Relaxed structures: Pm-3m ScPt(110) on Fd-3m CoCr2O4(110)

3 cells of ScPt(110) on 1 of CoCr2O4(110), with [1-11] along [1-10]; the film is strained by +3.3% and +3.3% in the plane and −2.8% along its normal. The learned potential PET-MAD placed the film on the substrate, for up to three pairs of terminations. DFT then relaxed up to 6 Å on each side of the interface, with the rest of the substrate held and the rest of the film rigid, and the same atoms of each slab alone.

The interface (14 Co, 28 Cr, 56 O, 15 Pt and 15 Sc atoms), relaxed in r2SCAN+rVV10:
128
Lattice="5.8707 0 0 0 8.3025 0 0 0 44.8" pbc="T T F"
O 2.947 0.71 6.806
O 2.936 5.435 7.191
Cr 2.939 7.324 7.232
Co 2.937 2.014 8.207
O 1.422 3.236 8.519
O 4.452 3.236 8.521
Cr 1.599 5.065 8.595
Cr 4.272 5.063 8.598
O 1.546 7.075 8.562
O 4.326 7.072 8.567
Co 0 8.095 8.818
O 0.002 5.113 9.707
Cr 0.003 3.056 9.784
O 2.934 5.313 9.967
O 2.935 0.911 10.085
O 0 1.134 10.1
Cr 2.935 7.27 10.051
Cr 1.482 1.072 11.441
Cr 4.389 1.073 11.441
O 1.306 3.016 11.422
O 4.564 3.016 11.422
Co 0 6.178 11.416
Co 2.935 4.059 11.491
O 1.574 7.364 11.456
O 4.295 7.364 11.456
O 2.935 0.947 12.775
O 0 1.129 12.775
Cr 0 3.113 12.904
Cr 2.935 7.265 12.904
O 0 5.098 13.032
O 2.935 5.28 13.032
Co 0 0 14.371
Co 2.935 2.076 14.371
O 1.339 3.204 14.371
O 4.532 3.204 14.371
Cr 1.468 5.189 14.371
Cr 4.403 5.189 14.371
O 1.596 7.174 14.371
O 4.275 7.174 14.371
O 0 5.098 15.711
O 2.935 5.28 15.711
Cr 0 3.113 15.839
Cr 2.935 7.265 15.839
O 2.935 0.947 15.968
O 0 1.129 15.968
Cr 1.468 1.038 17.307
Cr 4.403 1.038 17.307
O 1.339 3.023 17.307
O 4.532 3.023 17.307
Co 2.935 4.151 17.307
Co 0 6.227 17.307
O 1.596 7.356 17.307
O 4.275 7.356 17.307
O 2.935 0.947 18.646
O 0 1.129 18.646
Cr 0 3.113 18.775
Cr 2.935 7.265 18.775
O 0 5.098 18.903
O 2.935 5.28 18.903
Co 0 0 20.242
Co 2.935 2.076 20.242
O 1.339 3.204 20.242
O 4.532 3.204 20.242
Cr 1.468 5.189 20.242
Cr 4.403 5.189 20.242
O 1.596 7.174 20.242
O 4.275 7.174 20.242
O 0 5.098 21.581
O 2.935 5.28 21.581
Cr 0 3.113 21.71
Cr 2.935 7.265 21.71
O 2.935 0.947 21.838
O 0 1.129 21.838
O 1.593 7.354 23.149
Cr 1.466 1.038 23.175
Cr 4.393 1.041 23.173
O 1.335 3.018 23.166
O 4.535 3.022 23.169
Co 2.935 4.144 23.178
Co 0.001 6.208 23.196
O 4.274 7.355 23.186
O 2.925 0.933 24.539
O 5.853 1.145 24.49
Cr 0.003 3.128 24.634
Cr 2.903 7.211 24.617
O 5.853 5.103 24.824
O 2.936 5.257 24.77
Co 5.726 8.159 25.915
O 1.485 7.085 25.958
O 1.333 3.137 26.09
O 4.586 3.208 26.1
Co 2.991 2.128 26.158
Cr 1.444 5.128 26.152
Cr 4.392 5.21 26.175
O 4.088 7.236 26.225
Cr 2.461 8.2 27.212
O 2.912 5 27.315
O 0.635 0.622 27.612
Sc 5.857 2.589 27.594
Pt 0.078 4.985 28.909
Sc 5.475 7.758 28.935
Pt 3.575 1.695 28.981
Sc 3.23 4.434 29.088
Pt 2.693 7.06 29.43
Sc 5.331 3.007 31.05
Sc 3.278 0.365 31.296
Sc 1.294 5.815 31.273
Pt 4.37 5.807 31.336
Pt 0.307 0.246 31.418
Pt 2.287 3.06 31.355
Sc 1.336 1.679 33.484
Pt 4.272 1.679 33.484
Pt 0.358 4.447 33.484
Sc 3.293 4.447 33.484
Pt 2.315 7.214 33.484
Sc 5.25 7.214 33.484
Pt 0.357 0.294 35.749
Sc 3.292 0.295 35.715
Pt 2.313 3.062 35.749
Sc 5.249 3.062 35.715
Sc 1.336 5.83 35.715
Pt 4.27 5.829 35.749
Pt 4.269 1.679 37.739
Pt 0.355 4.447 37.739
Pt 2.312 7.214 37.739
Sc 1.332 1.683 37.945
Sc 3.289 4.45 37.945
Sc 5.246 7.218 37.945

The slab of Fd-3m CoCr2O4(110) alone (14 Co, 28 Cr and 56 O atoms), relaxed in r2SCAN+rVV10:
98
Lattice="5.8707 0 0 0 8.3025 0 0 0 34.56" pbc="T T F"
O 2.947 0.71 6.778
O 2.936 5.435 7.163
Cr 2.939 7.324 7.204
Co 2.937 2.014 8.18
O 1.422 3.236 8.492
O 4.452 3.236 8.493
O 1.546 7.075 8.534
O 4.326 7.072 8.539
Cr 1.599 5.065 8.567
Cr 4.272 5.063 8.57
Co 0 8.095 8.79
O 0.002 5.113 9.679
Cr 0.003 3.056 9.757
O 2.934 5.313 9.94
Cr 2.935 7.27 10.023
O 2.935 0.911 10.057
O 0 1.134 10.072
Cr 1.482 1.072 11.413
Cr 4.389 1.073 11.413
O 1.306 3.016 11.394
O 4.564 3.016 11.395
Co 0 6.178 11.388
O 1.574 7.364 11.428
O 4.295 7.364 11.429
Co 2.935 4.059 11.463
O 2.935 0.947 12.748
O 0 1.129 12.748
Cr 0 3.113 12.876
Cr 2.935 7.265 12.876
O 0 5.098 13.005
O 2.935 5.28 13.005
Co 0 0 14.344
Co 2.935 2.076 14.344
O 1.339 3.204 14.344
O 4.532 3.204 14.344
Cr 1.468 5.189 14.344
Cr 4.403 5.189 14.344
O 1.596 7.174 14.344
O 4.275 7.174 14.344
O 0 5.098 15.683
O 2.935 5.28 15.683
Cr 0 3.113 15.811
Cr 2.935 7.265 15.811
O 2.935 0.947 15.94
O 0 1.129 15.94
Cr 1.468 1.038 17.279
Cr 4.403 1.038 17.279
O 1.339 3.023 17.279
O 4.532 3.023 17.279
Co 2.935 4.151 17.279
Co 0 6.227 17.279
O 1.596 7.356 17.279
O 4.275 7.356 17.279
O 2.935 0.947 18.618
O 0 1.129 18.618
Cr 0 3.113 18.747
Cr 2.935 7.265 18.747
O 0 5.098 18.875
O 2.935 5.28 18.875
Co 0 0 20.215
Co 2.935 2.076 20.215
O 1.339 3.204 20.215
O 4.532 3.204 20.215
Cr 1.468 5.189 20.215
Cr 4.403 5.189 20.215
O 1.596 7.174 20.215
O 4.275 7.174 20.215
O 0 5.098 21.554
O 2.935 5.28 21.554
Cr 0 3.113 21.682
Cr 2.935 7.265 21.682
O 2.935 0.947 21.811
O 0 1.129 21.811
Cr 1.474 1.054 23.14
Cr 4.397 1.054 23.14
O 1.328 3.017 23.142
O 4.543 3.017 23.142
Co 2.935 4.105 23.122
O 1.588 7.359 23.143
O 4.282 7.359 23.143
Co 0 6.179 23.168
O 2.936 0.937 24.477
O 0 1.144 24.475
Cr 2.935 7.272 24.566
Cr 0.001 3.099 24.701
O 2.935 5.303 24.688
O 0 5.093 24.794
Co 5.87 8.112 25.792
O 1.412 3.232 25.988
O 4.46 3.233 25.989
Cr 1.564 5.081 26.041
Cr 4.306 5.081 26.04
O 1.589 7.142 26.055
O 4.282 7.14 26.053
Co 2.937 2.075 26.189
O 2.935 5.353 27.347
Cr 2.937 7.422 27.381
O 2.942 0.839 27.6

The strained slab of Pm-3m ScPt(110) alone (15 Pt and 15 Sc atoms), relaxed in r2SCAN+rVV10:
30
Lattice="5.8707 0 0 0 8.3025 0 0 0 22.4" pbc="T T F"
Sc 5.164 7.011 6.747
Sc 1.25 1.475 6.753
Sc 3.209 4.242 6.751
Pt 4.187 1.474 6.957
Pt 0.274 4.246 6.957
Pt 2.23 7.009 6.957
Pt 0.262 0.092 8.957
Sc 3.202 0.095 8.98
Pt 2.224 2.864 8.959
Sc 5.161 2.863 8.979
Sc 1.247 5.63 8.98
Pt 4.182 5.635 8.957
Sc 1.248 1.478 11.204
Pt 4.183 1.478 11.204
Pt 0.269 4.246 11.204
Sc 3.204 4.246 11.204
Pt 2.226 7.013 11.204
Sc 5.161 7.013 11.204
Sc 3.204 0.094 13.435
Sc 5.161 2.861 13.435
Sc 1.247 5.629 13.435
Pt 0.268 0.094 13.468
Pt 2.225 2.861 13.468
Pt 4.182 5.629 13.468
Pt 4.18 1.478 15.459
Pt 0.267 4.246 15.459
Pt 2.223 7.013 15.459
Sc 1.243 1.482 15.664
Sc 3.2 4.25 15.664
Sc 5.157 7.017 15.664
